Relaxed structures from a DFT study of interstitial P in HfZrO4 (P21)

They can include metastable forms and reference structures, such as a clean host or a free molecule. Learned potentials proposed many of the starting structures, and made any amorphous part.

A periodic cell (Hf16O64PZr16, charge +5), relaxed in r2SCAN:
97
Lattice="-0.0046 0 10.5321 10.0993 0 5.2652 -0.0023 10.1551 5.266" pbc="T T T"
O 2.507 1.124 1.944
Zr 0.963 2.548 2.58
O 2.894 3.21 3.176
O 0.121 1.24 3.874
O 0.165 6.321 3.898
O 0.179 3.801 4.079
O 2.787 0.657 4.526
O 2.844 5.832 4.602
Hf 3.848 2.469 5.11
Hf 1.183 5.062 5.468
O 2.162 3.279 5.863
O 7.372 3.41 6.026
O 5.055 1.208 6.082
O 2.407 8.707 6.319
O 10.046 1.27 6.465
O 4.885 6.378 6.543
O 4.87 3.771 6.729
O 7.382 0.748 7.064
O 2.217 0.864 7.097
O 2.207 5.895 7.145
O 7.269 5.916 7.197
Zr 6.314 2.502 7.616
Zr 1.079 2.537 7.681
Zr 1.115 7.571 7.774
Zr 6.282 7.661 7.78
Zr 8.898 5.081 8.058
Zr 3.913 5.173 8.064
Zr 3.627 9.75 8.089
O 2.73 3.443 8.46
O 7.945 3.274 8.621
O 5.106 1.166 8.741
O 2.799 8.113 8.843
O 7.847 8.484 8.806
O 0.05 1.24 9.092
O 0.237 6.325 9.212
O 5.289 6.407 9.209
O 5.27 3.795 9.314
O 0.27 3.777 9.395
O 0.217 8.864 9.391
O 5.153 8.994 9.375
O 2.699 0.699 9.608
Hf 3.817 2.403 9.723
O 7.787 0.814 9.759
O 7.897 5.816 9.844
O 2.926 5.758 9.901
Hf 8.862 2.547 10.372
Hf 8.969 7.572 10.401
Hf 3.935 7.54 10.498
Hf 6.197 0.006 10.659
Hf 6.27 5.049 10.697
Hf 1.213 5.115 10.693
Hf 6.409 9.97 10.725
Hf 1.176 10.143 10.753
O 2.65 3.099 11.318
O 7.21 3.272 11.309
O 4.674 1.462 11.368
O 7.36 8.288 11.372
O 2.394 8.519 11.495
O 9.84 1.246 11.71
O 4.888 6.221 11.822
O 9.917 6.349 11.795
O 9.881 3.819 11.941
O 9.962 8.884 11.937
O 5.006 8.76 12
O 4.799 3.63 12.257
O 7.122 0.738 12.403
P 3.703 2.358 12.458
O 7.229 5.732 12.48
O 2.202 5.789 12.46
Zr 1.165 7.556 13.05
Zr 6.479 2.527 13.133
Zr 6.321 7.529 13.114
Zr 3.715 9.888 13.158
Zr 8.949 5.132 13.39
Zr 3.901 5.199 13.442
Zr 8.91 10.095 13.364
O 4.613 1.577 13.68
O 8.033 3.378 13.967
O 7.962 8.35 13.963
O 2.817 8.257 14.067
O 5.242 6.365 14.512
O 0.196 8.869 14.633
O 5.24 3.782 14.731
O 5.2 8.864 14.665
O 7.619 1.017 14.899
O 7.873 5.903 15.101
Hf 8.96 2.555 15.647
Hf 3.898 7.642 15.738
Hf 8.927 7.617 15.71
Hf 1.145 10.134 15.899
Hf 6.226 5.081 16.017
O 7.324 8.486 16.584
O 9.951 6.338 17.021
O 10.024 3.819 17.192
O 4.949 8.93 17.252
O 9.957 8.857 17.269
Zr 8.855 10.143 18.545

A periodic cell (Hf32O128PZr32, charge +5), relaxed in r2SCAN:
193
Lattice="10.1016 -10.1551 -0.0009 -10.1016 -10.1551 0.0009 -10.097 0 -10.5312" pbc="T T T"
Hf -13.97 -15.219 -10.36
Hf -8.944 -15.12 -10.408
Hf -13.954 -10.169 -10.438
Hf -3.857 -10.155 -10.371
Hf -19.043 -10.15 -10.442
Hf -8.902 -10.147 -10.36
Hf -13.903 -5.083 -10.371
Hf -8.897 -5.105 -10.359
O -7.886 -11.96 -9.821
O -12.905 -11.894 -9.823
O -2.807 -11.934 -9.806
O -12.972 -6.879 -9.769
O -7.891 -6.878 -9.827
O -2.788 -6.825 -9.811
O -7.448 -17.216 -9.692
O -17.786 -11.617 -9.56
O -15.537 -8.711 -9.592
O -5.211 -8.881 -9.361
O -10.168 -19.022 -9.331
O -5.223 -14.045 -9.308
O -10.279 -13.931 -9.331
O -10.314 -8.886 -9.341
O -10.268 -3.792 -9.323
O -5.223 -3.763 -9.302
O -10.184 -16.457 -9.176
O -0.13 -11.406 -9.161
O -5.209 -11.452 -9.123
O -15.224 -11.367 -9.113
O -10.269 -11.416 -9.111
O -10.28 -6.339 -9.115
O -5.205 -6.32 -9.129
O -5.301 -16.686 -8.798
O -13.048 -9.452 -8.675
O -12.964 -14.462 -8.612
O -7.919 -14.54 -8.626
O -2.864 -14.521 -8.621
O -7.944 -9.449 -8.612
O -2.853 -9.428 -8.631
O -7.918 -4.326 -8.62
O -7.605 -19.181 -8.528
P -6.401 -17.949 -8.541
Zr -13.916 -12.669 -8.055
Zr -8.879 -12.678 -8.061
Zr -3.828 -12.681 -8.064
Zr -8.894 -7.611 -8.054
Zr -3.851 -7.594 -8.075
Zr -8.988 -2.581 -8.056
Zr -9.153 -17.727 -7.983
Zr -13.701 -7.672 -7.964
Zr -16.528 -10.55 -7.751
Zr -11.268 -10.159 -7.775
Zr -11.293 -15.199 -7.738
Zr -6.198 -15.082 -7.661
Zr -1.215 -10.191 -7.733
Zr -6.214 -10.143 -7.747
Zr -11.24 -5.018 -7.711
Zr -6.205 -5.04 -7.718
O -5.473 -18.711 -7.316
O -7.21 -17.095 -7.325
O -7.174 -12.007 -7.172
O -2.119 -11.994 -7.183
O -7.18 -6.887 -7.219
O -2.079 -6.92 -7.22
O -12.302 -11.881 -7.097
O -12.211 -6.758 -7.117
O -7.253 -2.051 -7.063
O -9.903 -13.964 -6.673
O -10.014 -8.89 -6.679
O -4.857 -8.869 -6.712
O 0.167 -8.906 -6.685
O -4.821 -13.927 -6.639
O -9.877 -3.806 -6.632
O -4.827 -3.731 -6.626
O -9.883 -16.492 -6.453
O -9.897 -11.421 -6.477
O -4.831 -11.41 -6.475
O 0.233 -11.427 -6.467
O -9.867 -6.338 -6.463
O -4.808 -6.314 -6.484
O -15.026 -11.28 -6.437
O -4.897 -16.505 -6.322
O -12.609 -9.15 -6.155
O -7.248 -14.477 -5.967
O -2.183 -14.459 -5.95
O 2.843 -9.52 -5.957
O -7.269 -9.388 -6.022
O -2.184 -9.41 -5.993
O -2.177 -4.323 -5.985
O -7.172 -4.402 -5.907
Hf -6.211 -7.6 -5.468
Hf -6.234 -17.827 -5.377
Hf -11.209 -12.717 -5.434
Hf -6.176 -12.68 -5.416
Hf -1.155 -12.696 -5.391
Hf -11.258 -7.56 -5.42
Hf -1.171 -7.629 -5.418
Hf -6.197 -2.569 -5.325
Hf -8.914 -15.22 -5.071
Hf -3.852 -15.241 -5.066
Hf -3.852 -10.15 -5.128
Hf 1.19 -10.172 -5.059
Hf -8.909 -10.149 -5.125
Hf -8.885 -5.081 -5.086
Hf -3.859 -5.057 -5.103
Hf -13.839 -10.292 -5.01
O -2.816 -11.943 -4.551
O -7.913 -6.895 -4.6
O -2.824 -6.853 -4.599
O 2.214 -6.865 -4.625
O -2.809 -16.982 -4.517
O -7.817 -11.889 -4.51
O 2.251 -11.92 -4.492
O -2.768 -1.836 -4.502
O -5.118 -19.079 -4.244
O -5.238 -8.908 -4.153
O -10.327 -8.899 -4.114
O -0.156 -8.878 -4.067
O -0.173 -3.811 -4.06
O -5.24 -13.988 -4.05
O -0.171 -13.957 -4.033
O -5.198 -3.811 -4.019
O -0.186 -16.49 -3.87
O -5.175 -11.467 -3.88
O -10.241 -11.435 -3.863
O -5.22 -6.348 -3.875
O -0.162 -6.346 -3.861
O -5.237 -16.55 -3.788
O 4.944 -11.464 -3.801
O -0.156 -11.422 -3.844
O -2.823 -19.608 -3.352
O 2.201 -14.468 -3.359
O -7.947 -9.411 -3.409
O -2.833 -9.404 -3.405
O 2.235 -9.379 -3.356
O -7.927 -14.528 -3.344
O -2.873 -14.515 -3.314
O -2.864 -4.386 -3.336
Zr -8.981 -7.621 -2.875
Zr -3.795 -7.61 -2.883
Zr -3.839 -17.767 -2.802
Zr -8.907 -12.721 -2.8
Zr -3.822 -12.71 -2.787
Zr 1.201 -12.678 -2.781
Zr 1.203 -7.604 -2.788
Zr -3.818 -2.568 -2.715
Zr -6.281 -10.267 -2.615
Zr -1.175 -15.212 -2.452
Zr -11.255 -10.165 -2.473
Zr 3.872 -10.19 -2.46
Zr -1.162 -10.136 -2.476
Zr -1.156 -5.079 -2.47
Zr -6.201 -5.004 -2.501
Zr -6.207 -15.228 -2.448
O -7.323 -6.768 -2.041
O -2.127 -17.052 -1.911
O -7.236 -12.008 -1.858
O 2.92 -11.985 -1.882
O -2.158 -11.946 -1.904
O -2.162 -6.882 -1.897
O 2.88 -6.866 -1.902
O -2.112 -1.821 -1.893
O -4.886 -8.959 -1.594
O 5.228 -8.899 -1.468
O -4.861 -13.958 -1.368
O 0.208 -13.954 -1.375
O -9.932 -8.885 -1.436
O 0.185 -8.867 -1.403
O -4.845 -3.814 -1.364
O 0.173 -3.801 -1.396
O -4.828 -16.506 -1.18
O 0.25 -16.504 -1.173
O -9.85 -11.425 -1.179
O -4.873 -11.443 -1.196
O 0.207 -11.41 -1.192
O 5.278 -11.44 -1.168
O -4.827 -6.348 -1.228
O 0.198 -6.339 -1.196
O -7.336 -9.429 -0.885
O -2.188 -14.461 -0.699
O 2.868 -14.489 -0.708
O -2.225 -9.372 -0.736
O 2.861 -9.414 -0.705
O 7.917 -9.399 -0.701
Hf -6.245 -7.713 -0.705
O -2.211 -4.31 -0.697
O 2.838 -4.276 -0.679
Hf -1.181 -17.763 -0.202
Hf -6.198 -12.69 -0.156
Hf -1.163 -12.666 -0.169
Hf -1.149 -7.604 -0.176
Hf 3.886 -7.617 -0.177
Hf -1.159 -2.532 -0.161
Hf 3.897 -12.701 -0.144

A periodic cell (Hf32O128PZr32, charge +5), relaxed in r2SCAN:
193
Lattice="10.1016 -10.1551 -0.0009 -10.1016 -10.1551 0.0009 -10.097 0 -10.5312" pbc="T T T"
Hf -8.887 -15.294 -10.395
Hf -19.014 -10.18 -10.4
Hf -13.995 -10.18 -10.356
Hf -3.869 -10.166 -10.388
Hf -13.944 -15.187 -10.327
Hf -8.965 -10.165 -10.34
Hf -14.018 -5.084 -10.322
Hf -8.869 -5.129 -10.307
O -7.869 -17.097 -9.795
O -12.963 -11.957 -9.826
O -7.857 -11.896 -9.843
O -2.801 -11.919 -9.827
O -7.862 -6.878 -9.777
O -12.953 -6.833 -9.758
O -7.901 -1.818 -9.84
O -2.687 -6.708 -9.671
O -10.122 -13.921 -9.537
O -5.268 -8.89 -9.385
O -0.186 -8.911 -9.362
O -10.26 -3.831 -9.398
O -5.241 -13.93 -9.312
O -15.355 -8.887 -9.309
O -10.289 -8.903 -9.257
O -5.245 -3.795 -9.284
O -0.174 -11.453 -9.165
O -10.33 -11.397 -9.161
O -5.214 -11.417 -9.156
O -5.213 -16.506 -9.096
O -15.359 -11.414 -9.124
O -5.204 -6.341 -9.137
O -10.165 -16.507 -9.034
O -10.245 -6.372 -8.978
O -7.935 -19.676 -8.652
O -2.903 -14.518 -8.586
O -12.994 -14.401 -8.638
O -7.928 -9.458 -8.648
O -12.99 -9.429 -8.607
O -2.901 -9.429 -8.644
O -7.921 -4.378 -8.572
O -7.937 -14.576 -8.406
Zr -8.948 -12.583 -8.18
Zr -8.897 -17.955 -8.091
Zr -14.006 -12.644 -8.064
Zr -3.82 -12.647 -8.081
Zr -3.962 -7.662 -8.073
Zr -8.904 -2.551 -8.065
Zr -13.928 -7.632 -8.041
Zr -8.895 -7.621 -7.991
Zr -11.53 -15.461 -7.856
Zr -1.209 -10.224 -7.796
Zr -5.975 -15.144 -7.746
Zr -16.326 -10.161 -7.724
Zr -6.257 -10.181 -7.745
Zr -11.288 -10.126 -7.699
Zr -11.282 -5.082 -7.711
Zr -6.217 -5.062 -7.703
O -7.221 -11.976 -7.178
O -2.124 -12.024 -7.193
O -7.18 -6.9 -7.162
O -7.212 -1.8 -7.164
O -7.367 -16.813 -7.138
O -10.136 -13.957 -7.077
O -12.291 -11.936 -7.148
O -2.306 -6.993 -7.104
O -12.261 -6.908 -7.137
O 0.101 -8.974 -6.705
O -4.899 -8.897 -6.674
O -9.91 -3.822 -6.689
O -4.846 -3.793 -6.65
Hf -8.671 -15.249 -6.557
O -4.716 -13.918 -6.616
O -9.911 -8.915 -6.635
O -15.033 -8.834 -6.643
O -4.869 -16.483 -6.456
O -9.892 -11.478 -6.498
O -14.98 -11.389 -6.467
O -4.835 -11.406 -6.494
O 0.217 -11.448 -6.481
O 0.026 -6.491 -6.408
O -9.886 -6.369 -6.396
O -4.84 -6.345 -6.427
O 2.714 -9.168 -6.081
O -2.237 -9.494 -5.995
O -12.325 -9.378 -5.981
O -7.271 -9.413 -5.972
O -2.194 -4.378 -6.005
O -7.24 -4.316 -5.951
O -2.152 -14.522 -5.917
O -7.035 -14.392 -5.948
Hf -11.334 -12.763 -5.572
Hf -1.29 -7.792 -5.45
Hf -6.164 -17.762 -5.441
Hf -1.148 -12.705 -5.432
Hf -6.171 -12.637 -5.423
Hf -11.251 -7.619 -5.401
Hf -6.234 -7.616 -5.426
Hf -6.227 -2.55 -5.419
Hf -3.824 -15.215 -5.055
Hf -13.951 -10.171 -5.111
Hf -8.91 -10.208 -5.108
Hf -3.913 -10.181 -5.093
Hf 1.15 -10.14 -5.133
Hf -8.908 -5.084 -5.081
Hf -3.861 -5.078 -5.082
O -7.943 -16.474 -4.67
O -9.579 -14.409 -4.715
O -2.838 -11.952 -4.559
O 2.245 -11.855 -4.556
O -2.823 -1.798 -4.597
O -2.838 -17.027 -4.531
O -7.848 -11.96 -4.511
O -7.87 -6.867 -4.525
O -2.682 -6.768 -4.415
O -0.161 -13.952 -4.087
O -10.306 -8.972 -4.069
O -5.245 -8.877 -4.056
O 4.865 -8.888 -4.115
O -5.25 -13.951 -3.99
O -0.11 -8.746 -4.005
O -5.181 -3.81 -4.05
O -10.316 -11.625 -3.888
O -5.209 -11.406 -3.862
O -0.171 -11.364 -3.882
O 4.904 -11.428 -3.869
P 1.307 -5.3 -3.913
O -5.239 -16.531 -3.84
O -0.159 -16.538 -3.818
O -5.18 -6.339 -3.84
O 2.28 -9.35 -3.483
O 2.219 -14.469 -3.352
O -2.859 -9.394 -3.399
O -2.716 -4.256 -3.394
O -2.905 -19.627 -3.346
O -2.9 -14.521 -3.316
O -7.959 -9.489 -3.343
O 0.24 -6.187 -3.297
O -7.897 -14.565 -3.074
Zr -3.827 -17.804 -2.798
Zr -3.856 -12.671 -2.799
Zr 1.176 -12.678 -2.805
Zr -8.899 -7.648 -2.78
Zr -3.906 -7.634 -2.779
Zr -3.832 -2.518 -2.81
Zr -8.872 -12.591 -2.736
Zr -1.172 -15.24 -2.471
Zr -11.292 -10.181 -2.494
Zr -1.253 -10.194 -2.458
Zr 3.913 -10.185 -2.518
Zr -6.229 -10.143 -2.463
Zr -6.225 -5.066 -2.459
Zr -6.013 -15.229 -2.355
Zr 1.311 -7.938 -2.414
Zr -1.387 -5.204 -2.227
O -2.172 -17.065 -1.884
O -7.194 -11.971 -1.89
O -2.148 -11.993 -1.936
O 2.89 -11.933 -1.908
O -7.224 -6.877 -1.896
O 2.891 -6.791 -1.92
O -2.171 -1.796 -1.886
O -2.214 -6.978 -1.79
O 0.094 -3.83 -1.602
O 0.198 -14.004 -1.504
O -9.938 -8.919 -1.417
O -4.875 -8.892 -1.402
O 5.16 -8.89 -1.427
O -4.846 -3.803 -1.401
O -4.784 -13.942 -1.319
O 0.061 -8.983 -1.293
O -4.799 -16.508 -1.169
O 0.188 -16.532 -1.156
O 0.213 -11.46 -1.209
O -9.88 -11.442 -1.23
O -4.863 -11.425 -1.206
O 5.254 -11.413 -1.226
O -4.854 -6.348 -1.175
O 2.623 -9.194 -0.892
O 0.108 -6.426 -0.92
O -2.171 -14.502 -0.697
O -2.249 -9.457 -0.69
O -7.259 -9.405 -0.724
O 7.864 -9.365 -0.741
O 2.9 -4.337 -0.655
O 2.875 -14.471 -0.64
O -2.248 -4.318 -0.632
Hf -1.179 -17.789 -0.181
Hf -1.172 -12.721 -0.187
Hf 3.899 -12.672 -0.203
Hf -6.221 -7.635 -0.165
Hf 3.881 -7.589 -0.162
Hf -1.149 -2.54 -0.175
Hf -6.22 -12.696 -0.124
Hf -1.227 -7.679 -0.01

A periodic cell (Hf16O64PZr16, charge +5), relaxed in r2SCAN:
97
Lattice="-0.0046 0 10.5321 10.0993 0 5.2652 -0.0023 10.1551 5.266" pbc="T T T"
O 2.186 0.716 1.888
Zr 1.225 2.529 2.452
Zr 3.884 0.042 2.775
O 2.87 3.309 3.373
O 0.179 1.245 3.794
O 5.241 1.31 3.857
O 0.12 6.374 3.865
O 0.165 3.81 4.048
O 7.895 0.697 4.521
O 2.851 0.777 4.533
O 2.892 5.859 4.557
Hf 3.841 2.552 5.106
Hf 1.268 5.082 5.319
Hf 1.206 0.012 5.408
O 2.099 3.312 5.967
O 7.246 3.304 5.966
O 2.206 8.335 5.968
O 9.922 1.206 6.442
O 4.853 1.283 6.443
O 4.801 6.373 6.479
O 4.815 3.821 6.66
O 7.212 0.694 7.143
O 2.177 0.745 7.174
O 1.989 5.781 7.164
O 7.171 5.786 7.284
Zr 6.225 2.528 7.689
Zr 6.214 7.658 7.702
Zr 1.222 2.48 7.758
Zr 1.241 7.668 7.776
Zr 8.948 5.034 7.942
Zr 3.889 0.023 8.033
Zr 3.769 5.105 8.004
O 7.941 3.201 8.541
O 2.849 3.263 8.596
O 7.928 8.348 8.6
O 2.892 8.353 8.613
O 0.151 1.283 9.095
O 5.24 1.279 9.129
O 5.196 6.383 9.105
O 0.263 6.396 9.238
O 5.149 3.8 9.273
O 0.207 8.917 9.31
O 5.239 8.913 9.297
O 0.209 3.794 9.391
O 7.894 0.681 9.747
O 2.841 0.755 9.793
O 2.913 5.812 9.841
O 7.899 5.71 9.969
Hf 8.948 2.361 10.188
Hf 3.835 2.489 10.342
Hf 8.955 7.794 10.277
Hf 3.87 7.683 10.368
Hf 5.85 5.103 10.566
Hf 6.205 0.033 10.694
Hf 6.212 10.152 10.684
Hf 1.263 5.096 10.769
O 7.418 3.674 11.053
O 7.248 8.32 11.237
O 2.198 8.381 11.23
O 2.238 3.296 11.254
P 8.406 5.001 11.314
O 9.57 6.191 11.608
O 4.867 1.314 11.749
O 9.956 1.339 11.681
O 9.565 3.963 11.797
O 4.865 6.4 11.778
O 4.917 3.834 11.908
O 9.935 8.8 11.887
O 4.871 8.913 11.909
O 7.287 0.93 12.33
O 7.385 5.586 12.408
O 2.171 5.808 12.485
Zr 1.193 7.65 13.007
Zr 6.215 7.711 13.03
Zr 6.199 2.558 13.078
Zr 8.908 0.059 13.268
Zr 8.908 10.094 13.253
Zr 3.888 5.108 13.353
O 7.922 3.267 13.943
Zr 8.953 5.088 13.863
O 7.981 8.239 13.869
O 2.914 8.346 13.87
O 5.298 6.356 14.391
O 0.224 8.944 14.539
O 5.213 3.833 14.616
O 5.285 8.914 14.551
O 7.864 5.891 15.256
Hf 3.896 7.671 15.605
Hf 8.899 2.443 15.676
Hf 8.965 7.726 15.7
Hf 6.138 5.072 16.036
Hf 1.208 10.14 15.951
O 7.268 8.45 16.538
O 9.91 6.361 17.014
O 9.942 3.781 17.19
O 4.859 8.928 17.153
O 9.93 8.932 17.187

A periodic cell (Hf32O128PZr32, charge +5), relaxed in r2SCAN:
193
Lattice="10.1016 -10.1551 -0.0009 -10.1016 -10.1551 0.0009 -10.097 0 -10.5312" pbc="T T T"
Hf -14.373 -15.226 -10.453
Hf -8.821 -15.262 -10.44
Hf -19.021 -10.182 -10.377
Hf -13.988 -10.15 -10.359
Hf -3.907 -10.165 -10.361
Hf -13.99 -5.081 -10.354
Hf -8.933 -5.079 -10.351
Hf -8.923 -10.149 -10.347
O -12.794 -16.658 -9.995
O -8.012 -17.037 -9.799
O -12.968 -12.022 -9.814
O -7.912 -11.987 -9.817
O -2.836 -11.906 -9.806
O -12.975 -6.891 -9.829
O -7.907 -6.894 -9.822
O -7.908 -1.794 -9.821
P -11.816 -15.325 -9.741
O -10.232 -18.972 -9.358
O -10.66 -14.13 -9.419
O -10.655 -16.353 -9.272
O -5.29 -13.957 -9.312
O -15.361 -8.878 -9.32
O -10.306 -8.913 -9.318
O -5.233 -8.865 -9.307
O -10.297 -3.797 -9.311
O -5.246 -3.764 -9.263
O -5.279 -16.498 -9.131
O -10.28 -11.494 -9.144
O -15.338 -11.404 -9.128
O -5.229 -11.407 -9.133
O -0.177 -11.394 -9.125
O -10.289 -6.351 -9.127
O -5.201 -6.346 -9.136
O -12.837 -14.747 -8.658
O -2.815 -9.267 -8.698
O -7.927 -19.626 -8.599
O -8.103 -14.544 -8.619
O -2.912 -14.523 -8.604
O -13.018 -9.489 -8.598
O -7.939 -9.463 -8.612
O -7.944 -4.374 -8.595
Zr -3.872 -12.697 -8.053
Zr -13.978 -7.605 -8.069
Zr -8.931 -7.608 -8.055
Zr -8.815 -17.899 -7.991
Zr -8.845 -12.651 -8.015
Zr -14 -12.603 -8.019
Zr -3.905 -7.626 -7.978
Zr -8.926 -2.529 -8.045
Zr -6.242 -15.205 -7.726
Zr -11.291 -10.155 -7.733
Zr -1.199 -10.158 -7.743
Zr -16.308 -10.142 -7.713
Zr -6.228 -10.132 -7.736
Zr -11.292 -5.074 -7.733
Zr -6.273 -5.068 -7.682
O -7.197 -17.062 -7.189
Zr -11.226 -15.244 -7.229
O -12.24 -12.051 -7.177
O -7.2 -11.979 -7.183
O -2.175 -11.958 -7.179
O -12.264 -6.92 -7.197
O -7.203 -6.913 -7.184
O -7.193 -1.831 -7.177
O -2.18 -6.897 -7.116
O -4.882 -13.954 -6.663
O -14.968 -8.876 -6.651
O -9.918 -8.888 -6.681
O -4.85 -8.876 -6.668
O 0.145 -8.906 -6.669
O -9.919 -3.81 -6.661
O -4.812 -3.819 -6.668
O -9.856 -13.924 -6.553
O -4.868 -16.474 -6.48
O -14.933 -11.417 -6.484
O -9.896 -11.404 -6.475
O -4.869 -11.411 -6.461
O 0.196 -11.428 -6.469
O -9.907 -6.348 -6.47
O -9.881 -16.536 -6.417
O -4.872 -6.351 -6.438
O -7.251 -14.493 -5.971
O -2.209 -14.481 -5.956
O -12.291 -9.445 -5.981
O -7.233 -9.415 -5.975
O -2.228 -9.432 -5.975
O 2.817 -9.378 -5.99
O -7.231 -4.335 -5.949
O -2.234 -4.292 -5.847
Hf -11.279 -7.636 -5.461
Hf -6.209 -17.763 -5.423
Hf -6.214 -12.691 -5.409
Hf -1.174 -12.691 -5.439
Hf -11.241 -12.614 -5.365
Hf -1.212 -7.701 -5.363
Hf -6.238 -7.629 -5.414
Hf -6.22 -2.531 -5.432
Hf -3.872 -15.238 -5.102
Hf -3.89 -10.171 -5.076
Hf 1.185 -10.186 -5.086
Hf -13.974 -10.147 -5.092
Hf -8.907 -10.144 -5.108
Hf -8.93 -5.076 -5.114
Hf -8.872 -15.23 -5.006
Hf -3.948 -5.101 -5.023
O -2.848 -17.026 -4.583
O -7.903 -11.961 -4.56
O 2.206 -11.967 -4.559
O -7.897 -6.877 -4.563
O -2.859 -11.963 -4.548
O -2.863 -6.886 -4.541
O 2.23 -6.848 -4.538
O -2.831 -1.769 -4.537
O -5.24 -13.966 -4.059
O -0.2 -13.98 -4.077
O -10.29 -8.893 -4.088
O -5.245 -8.889 -4.054
O -0.193 -8.918 -4.052
O 4.847 -8.89 -4.072
O -5.278 -3.811 -4.048
O -0.212 -3.8 -4.02
O -5.225 -16.507 -3.871
O -0.169 -16.516 -3.894
O -10.267 -11.418 -3.877
O -5.247 -11.425 -3.86
O -0.187 -11.448 -3.859
O 4.873 -11.432 -3.885
O -5.249 -6.354 -3.84
O -0.187 -6.359 -3.844
O -2.901 -19.598 -3.369
O -7.928 -9.437 -3.356
O 2.127 -14.553 -3.322
O -7.948 -14.505 -3.31
O -2.89 -14.543 -3.269
O 2.156 -9.46 -3.344
O -2.888 -9.449 -3.34
O -2.931 -4.402 -3.306
Zr -3.874 -17.791 -2.831
Zr -8.935 -12.672 -2.771
Zr -3.881 -12.673 -2.824
Zr 1.188 -12.705 -2.801
Zr -8.89 -7.624 -2.83
Zr -3.867 -7.615 -2.77
Zr 1.163 -7.622 -2.782
Zr -3.868 -2.548 -2.784
Zr -1.141 -15.284 -2.582
Zr -6.271 -15.258 -2.507
Zr -11.312 -10.195 -2.53
Zr 3.866 -10.171 -2.496
Zr -6.232 -10.143 -2.459
Zr -1.178 -10.138 -2.479
Zr -6.23 -5.067 -2.468
Zr -1.189 -5.075 -2.436
O -2.152 -17.112 -1.983
O -7.22 -11.98 -1.899
O -2.164 -12.017 -1.903
O 2.897 -12.008 -1.923
O -7.25 -6.875 -1.872
O -2.16 -6.932 -1.902
O 2.863 -6.924 -1.921
O -2.148 -1.862 -1.931
O -9.933 -8.923 -1.457
O -4.887 -13.962 -1.414
O 0.101 -13.953 -1.38
O -4.885 -8.878 -1.375
O 0.174 -8.88 -1.39
O 5.225 -8.902 -1.405
O -4.881 -3.805 -1.381
O 0.203 -3.811 -1.373
O 0.169 -16.519 -1.214
O -9.918 -11.425 -1.204
O -4.857 -11.427 -1.2
O 0.226 -11.386 -1.225
O 5.256 -11.425 -1.209
O 5.171 -6.395 -1.224
O -4.878 -6.347 -1.192
O 0.184 -6.346 -1.182
O 7.87 -9.449 -0.755
O 2.856 -14.477 -0.702
O -2.189 -9.47 -0.687
O 2.847 -9.453 -0.702
O -7.271 -9.4 -0.698
O 2.912 -4.38 -0.659
O -2.208 -4.336 -0.68
O -2.21 -14.631 -0.55
Hf -1.144 -17.959 -0.321
Hf -6.263 -12.655 -0.169
Hf 3.896 -12.669 -0.173
Hf -1.149 -12.526 -0.216
Hf 3.798 -7.692 -0.184
Hf -6.234 -7.614 -0.159
Hf -1.181 -7.623 -0.155
Hf -1.182 -2.545 -0.154

A periodic cell (Hf16O64PZr16, atomic moments summing to 0.7 μB), relaxed in r2SCAN:
97
Lattice="-0.0046 0 10.5321 10.0993 0 5.2652 -0.0023 10.1551 5.266" pbc="T T T"
O 2.053 0.907 1.961
Zr 1.151 2.647 2.508
Zr 3.834 0.017 2.798
O 2.935 3.192 3.301
O 0.172 1.332 3.904
O 5.254 1.261 3.862
O 0.235 6.432 3.907
O 0.197 3.894 4.088
O 2.968 5.576 4.516
O 2.868 0.728 4.575
O 7.913 0.782 4.585
Hf 3.888 2.545 5.087
Hf 6.215 0.03 5.44
Hf 1.176 0.06 5.444
Hf 1.208 5.146 5.473
O 2.175 3.245 5.919
O 7.198 3.248 5.99
O 2.232 7.527 5.951
O 4.83 1.273 6.481
O 4.915 6.326 6.454
O 9.698 1.447 6.576
O 4.858 3.799 6.675
O 2.15 0.711 7.218
O 7.148 0.674 7.244
O 7.244 5.755 7.178
O 2.042 5.54 7.336
Zr 1.206 2.638 7.703
Zr 6.209 2.525 7.778
Zr 1.132 7.6 7.81
Zr 6.313 7.598 7.813
Zr 8.894 0.053 8.113
Zr 3.869 5.067 8.077
Zr 8.943 5.139 8.091
O 2.927 3.232 8.606
O 7.941 3.281 8.613
O 2.892 8.303 8.553
O 7.996 8.385 8.618
O 0.085 1.434 9.089
O 5.234 6.34 9.123
O 5.171 1.231 9.156
O 0.184 6.395 9.167
O 5.248 3.8 9.333
O 0.196 3.888 9.31
O 0.21 8.942 9.336
O 5.227 8.882 9.422
O 7.885 0.753 9.848
O 2.707 0.863 9.813
O 2.859 5.836 9.845
O 7.902 5.913 9.807
Hf 3.846 2.546 10.371
Hf 8.928 2.582 10.372
Hf 3.879 7.625 10.378
Hf 8.986 7.697 10.368
Hf 0.856 0.343 10.686
Hf 1.168 5.13 10.708
Hf 6.25 5.096 10.675
O 7.252 3.31 11.227
O 2.182 3.354 11.23
O 2.193 8.386 11.209
O 7.295 8.403 11.227
O 4.808 1.257 11.729
O 9.914 1.331 11.742
O 4.878 6.353 11.694
O 9.873 6.411 11.777
O 4.883 3.79 11.895
O 9.9 3.862 11.907
O 9.999 8.985 11.913
O 4.872 8.894 11.958
O 7.231 0.78 12.431
O 7.231 5.801 12.41
O 2.146 5.81 12.464
Zr 6.29 7.65 12.949
Zr 6.216 2.546 12.99
Zr 1.173 7.682 12.982
Zr 3.857 5.008 13.235
Zr 8.905 0.077 13.297
Zr 8.918 5.131 13.315
Zr 3.849 10.131 13.342
O 2.947 8.213 13.806
O 8.019 8.297 13.844
O 7.901 3.316 13.87
O 5.339 6.237 14.275
O 5.26 3.776 14.587
O 5.364 8.811 14.57
O 0.218 9.018 14.603
O 7.934 5.802 15.116
Hf 4.058 7.314 15.437
Hf 8.86 2.677 15.599
Hf 8.944 7.657 15.644
Hf 6.268 5.024 15.968
Hf 6.205 10.11 16.001
P 2.738 9.11 16.301
O 7.308 8.354 16.503
O 9.912 6.423 17.031
O 9.887 3.912 17.173
O 9.923 8.956 17.194
O 5.154 8.961 17.43
